Relaxed structures: Fm-3m TiN(100) on I4/mmm Pt2Si(101)

11 cells of TiN(100) on 7 of Pt2Si(101), with [01-3] along [1-3-1]; the film is strained by +3.2% and −3.2% in the plane and +0.2% along its normal. The learned potential PET-MAD placed the film on the substrate, for up to three pairs of terminations. DFT then relaxed up to 6 Å on each side of the interface, with the rest of the substrate held and the rest of the film rigid, and the same atoms of each slab alone.

The interface (66 N, 56 Pt, 28 Si and 66 Ti atoms), relaxed in r2SCAN+rVV10:
216
Lattice="5.9068 3.5694 0 -9.8447 10.7082 0 0 0 38.4" pbc="T T F"
Pt 1.966 1.586 7.164
Pt -3.941 5.156 7.164
Pt -0.003 5.156 7.164
Pt 3.935 5.156 7.164
Pt -5.91 8.725 7.164
Pt -1.972 8.725 7.164
Pt -3.941 12.294 7.164
Si -0.002 0.376 7.643
Si -1.97 3.946 7.643
Si 1.967 3.946 7.643
Si -3.939 7.515 7.643
Si -0.001 7.515 7.643
Si -5.908 11.084 7.643
Si -1.97 11.084 7.643
Pt -0.002 2.788 8.604
Pt 3.936 2.788 8.604
Pt -1.971 6.358 8.604
Pt 1.967 6.358 8.604
Pt -7.877 9.927 8.604
Pt -3.94 9.927 8.604
Pt -0.002 9.927 8.604
Pt -0.001 0.418 10.18
Pt -1.97 3.987 10.18
Pt 1.968 3.987 10.18
Pt -3.939 7.556 10.18
Pt -0.001 7.556 10.18
Pt -5.908 11.126 10.18
Pt -1.97 11.126 10.18
Si -0.001 2.768 11.012
Si 3.937 2.768 11.012
Si -1.969 6.337 11.012
Si 1.968 6.337 11.012
Si -7.876 9.907 11.012
Si -3.938 9.907 11.012
Si -0.001 9.907 11.012
Pt 1.969 1.553 11.817
Pt -3.938 5.122 11.817
Pt 0 5.122 11.817
Pt 3.938 5.122 11.817
Pt -5.907 8.691 11.817
Pt -1.969 8.691 11.817
Pt -3.938 12.261 11.817
Pt 0 2.639 13.459
Pt 3.938 2.639 13.459
Pt -1.969 6.208 13.459
Pt 1.969 6.208 13.459
Pt -7.876 9.778 13.459
Pt -3.938 9.778 13.459
Pt 0 9.778 13.459
Si 1.96 1.414 14.272
Si -3.939 4.98 14.261
Si 0.006 4.979 14.272
Si 3.929 4.979 14.275
Si -5.895 8.56 14.277
Si -1.976 8.557 14.277
Si -3.926 12.128 14.27
Pt -0.008 0.168 15.097
Pt 1.968 3.73 15.115
Pt -1.966 3.753 15.103
Pt -3.947 7.343 15.11
Pt -0.028 7.345 15.112
Pt -5.884 10.912 15.084
Pt -1.94 10.917 15.089
Pt 1.968 1.267 16.692
Pt -3.935 4.939 16.655
Pt 0.001 4.929 16.676
Pt 3.943 4.909 16.683
Pt -5.892 8.573 16.733
Pt -2.022 8.575 16.714
Pt -3.882 12.053 16.718
Si -5.897 10.899 17.547
Si 0.032 0.124 17.605
Si 1.959 3.73 17.605
Si -1.963 3.751 17.614
Si -3.935 7.383 17.62
Si 0.015 7.362 17.597
Si -1.973 10.905 17.577
Pt 0.027 2.514 18.148
Pt 3.932 2.55 18.127
Pt -1.985 6.139 18.085
Pt 1.956 6.101 18.144
Pt 0.031 9.726 18.125
Pt -7.859 9.649 18.449
Pt -3.93 9.723 18.472
Ti -2.277 2.701 20.638
Ti 3.781 3.349 20.638
Ti -2.462 5.626 20.633
Ti -5.675 8.169 20.63
Ti 0.432 8.876 20.65
N -7.283 9.518 20.594
N -4.268 9.846 20.611
Ti -5.9 11.179 20.563
N -0.731 1.371 20.687
N 2.321 1.712 20.707
Ti 0.768 3.051 20.655
N -0.839 4.351 20.701
N 2.179 4.617 20.681
Ti 0.572 5.965 20.656
N -4.041 6.936 20.717
N -0.981 7.285 20.692
N 2.039 7.627 20.689
Ti -2.574 8.523 20.677
N -1.227 10.174 20.71
Ti -8.969 10.851 20.68
Ti -2.835 11.472 20.661
N -4.432 12.745 20.716
N -2.289 2.709 22.707
N 0.75 3.025 22.724
N 3.79 3.346 22.728
N -2.45 5.637 22.724
N 0.591 5.955 22.711
N -5.684 8.223 22.69
N -2.635 8.555 22.71
N 0.413 8.88 22.724
Ti -7.289 9.529 22.738
Ti -4.267 9.845 22.735
N -8.918 10.809 22.712
N -5.874 11.136 22.678
N -2.824 11.47 22.708
Ti -0.695 1.402 22.775
Ti 2.368 1.73 22.765
Ti -0.857 4.326 22.764
Ti 2.192 4.657 22.767
Ti -4.067 6.927 22.765
Ti -1.009 7.255 22.778
Ti 2.028 7.582 22.765
Ti -1.198 10.184 22.761
Ti -4.461 12.739 22.758
Ti -2.28 2.706 24.833
Ti 0.755 3.026 24.848
Ti 0.582 5.956 24.834
Ti -5.686 8.222 24.828
Ti -2.633 8.555 24.835
Ti 0.398 8.873 24.85
Ti -8.914 10.814 24.833
Ti -5.869 11.143 24.842
Ti -2.821 11.468 24.833
N -0.676 1.405 24.888
N 2.367 1.731 24.884
Ti 3.8 3.351 24.852
N -0.85 4.331 24.887
N 2.189 4.651 24.886
Ti -2.457 5.632 24.852
N -4.07 6.928 24.885
N -1.03 7.251 24.889
N 2.016 7.578 24.886
N -7.294 9.521 24.858
N -4.256 9.844 24.857
N -1.211 10.173 24.883
N -4.434 12.762 24.883
Ti -0.674 1.409 26.988
Ti 2.369 1.734 26.988
N -2.282 2.707 26.959
N 0.761 3.032 26.959
N 3.804 3.356 26.959
Ti -0.853 4.329 26.988
Ti 2.19 4.654 26.988
N -2.461 5.628 26.959
N 0.582 5.952 26.959
Ti -4.075 6.925 26.988
Ti -1.032 7.25 26.988
Ti 2.011 7.574 26.988
N -5.683 8.224 26.959
N -2.64 8.548 26.959
N 0.403 8.873 26.959
Ti -7.297 9.521 26.988
Ti -4.254 9.846 26.988
Ti -1.211 10.17 26.988
N -8.905 10.82 26.959
N -5.862 11.144 26.959
N -2.819 11.469 26.959
Ti -4.433 12.766 26.988
N -0.67 1.41 29.09
N 2.373 1.734 29.09
Ti -2.284 2.708 29.069
Ti 0.759 3.032 29.069
Ti 3.802 3.356 29.069
N -0.849 4.33 29.09
N 2.194 4.655 29.09
Ti -2.463 5.628 29.069
Ti 0.58 5.952 29.069
N -4.071 6.926 29.09
N -1.028 7.251 29.09
N 2.015 7.575 29.09
Ti -5.684 8.224 29.069
Ti -2.642 8.548 29.069
Ti 0.401 8.873 29.069
N -7.293 9.522 29.09
N -4.25 9.847 29.09
N -1.207 10.171 29.09
Ti -8.906 10.82 29.069
Ti -5.864 11.144 29.069
Ti -2.821 11.469 29.069
N -4.429 12.767 29.09
Ti -0.671 1.409 31.07
Ti 2.372 1.733 31.07
Ti -0.85 4.329 31.07
Ti 2.193 4.654 31.07
Ti -4.072 6.925 31.07
Ti -1.029 7.25 31.07
Ti 2.014 7.574 31.07
Ti -7.293 9.521 31.07
Ti -4.251 9.846 31.07
Ti -1.208 10.17 31.07
Ti -4.43 12.766 31.07
N -2.278 2.71 31.254
N 0.765 3.034 31.254
N 3.808 3.359 31.254
N -2.457 5.63 31.254
N 0.586 5.955 31.254
N -5.679 8.226 31.254
N -2.636 8.551 31.254
N 0.406 8.875 31.254
N -8.901 10.822 31.254
N -5.858 11.147 31.254
N -2.815 11.471 31.254

The strained slab of Fm-3m TiN(100) alone (66 N and 66 Ti atoms), relaxed in r2SCAN+rVV10:
132
Lattice="5.9068 3.5694 0 -9.8447 10.7082 0 0 0 24" pbc="T T F"
N -0.664 1.405 6.672
N 2.379 1.729 6.672
N -0.843 4.325 6.672
N 2.2 4.65 6.672
N -4.065 6.921 6.672
N -1.022 7.246 6.672
N 2.021 7.57 6.672
N -7.287 9.517 6.672
N -4.244 9.841 6.672
N -1.201 10.166 6.672
N -4.423 12.762 6.672
Ti -2.275 2.703 6.848
Ti 0.768 3.027 6.848
Ti 3.811 3.352 6.848
Ti -2.454 5.623 6.848
Ti 0.589 5.947 6.848
Ti -5.676 8.219 6.848
Ti -2.633 8.544 6.848
Ti 0.41 8.868 6.848
Ti -8.898 10.815 6.848
Ti -5.855 11.139 6.848
Ti -2.812 11.464 6.848
N -2.275 2.703 8.821
N 0.768 3.027 8.82
N 3.811 3.352 8.821
N -2.454 5.623 8.82
N 0.589 5.948 8.821
N -5.676 8.219 8.821
N -2.633 8.544 8.821
N 0.41 8.868 8.82
N -8.898 10.815 8.821
N -5.855 11.14 8.821
N -2.812 11.464 8.82
Ti -0.664 1.405 8.862
Ti 2.379 1.729 8.862
Ti -0.843 4.325 8.862
Ti 2.2 4.65 8.862
Ti -4.065 6.922 8.862
Ti -1.022 7.246 8.862
Ti 2.021 7.57 8.862
Ti -7.286 9.518 8.862
Ti -4.244 9.841 8.862
Ti -1.201 10.166 8.862
Ti -4.423 12.762 8.862
Ti -2.275 2.703 10.91
Ti 0.768 3.028 10.91
Ti 3.811 3.352 10.91
Ti -2.454 5.623 10.91
Ti 0.589 5.948 10.91
Ti -5.675 8.22 10.91
Ti -2.633 8.544 10.91
Ti 0.41 8.868 10.91
Ti -8.897 10.815 10.91
Ti -5.855 11.14 10.91
Ti -2.812 11.464 10.91
N -0.664 1.405 10.973
N 2.379 1.73 10.973
N -0.843 4.325 10.973
N 2.2 4.65 10.973
N -4.065 6.921 10.973
N -1.022 7.246 10.973
N 2.021 7.57 10.973
N -7.287 9.517 10.973
N -4.244 9.842 10.973
N -1.201 10.166 10.973
N -4.423 12.762 10.973
N -2.273 2.704 13.044
N 0.77 3.028 13.044
N 3.813 3.353 13.044
N -2.452 5.624 13.044
N 0.591 5.949 13.044
N -5.674 8.22 13.044
N -2.631 8.544 13.044
N 0.412 8.869 13.044
N -8.896 10.816 13.044
N -5.853 11.14 13.044
N -2.81 11.465 13.044
Ti -0.665 1.405 13.073
Ti 2.378 1.73 13.073
Ti -0.844 4.326 13.073
Ti 2.199 4.65 13.073
Ti -4.066 6.921 13.073
Ti -1.023 7.246 13.073
Ti 2.02 7.571 13.073
Ti -7.288 9.517 13.073
Ti -4.245 9.842 13.073
Ti -1.202 10.166 13.073
Ti -4.424 12.762 13.073
N -0.662 1.406 15.175
N 2.381 1.73 15.175
Ti -2.275 2.704 15.155
Ti 0.768 3.028 15.155
Ti 3.811 3.353 15.155
N -0.841 4.326 15.175
N 2.202 4.651 15.175
Ti -2.454 5.624 15.155
Ti 0.589 5.949 15.155
N -4.063 6.922 15.175
N -1.02 7.247 15.175
N 2.023 7.571 15.175
Ti -5.676 8.22 15.155
Ti -2.633 8.544 15.155
Ti 0.41 8.869 15.155
N -7.284 9.518 15.175
N -4.242 9.843 15.175
N -1.199 10.167 15.175
Ti -8.898 10.816 15.155
Ti -5.855 11.14 15.155
Ti -2.812 11.465 15.155
N -4.421 12.763 15.175
Ti -0.662 1.405 17.156
Ti 2.381 1.73 17.156
Ti -0.841 4.326 17.156
Ti 2.202 4.65 17.156
Ti -4.063 6.921 17.156
Ti -1.02 7.246 17.156
Ti 2.023 7.57 17.156
Ti -7.285 9.517 17.156
Ti -4.242 9.842 17.156
Ti -1.199 10.166 17.156
Ti -4.421 12.762 17.156
N -2.27 2.706 17.34
N 0.773 3.031 17.34
N 3.816 3.355 17.34
N -2.449 5.627 17.34
N 0.594 5.951 17.34
N -5.671 8.222 17.34
N -2.628 8.547 17.34
N 0.415 8.871 17.34
N -8.893 10.818 17.34
N -5.85 11.143 17.34
N -2.807 11.467 17.34
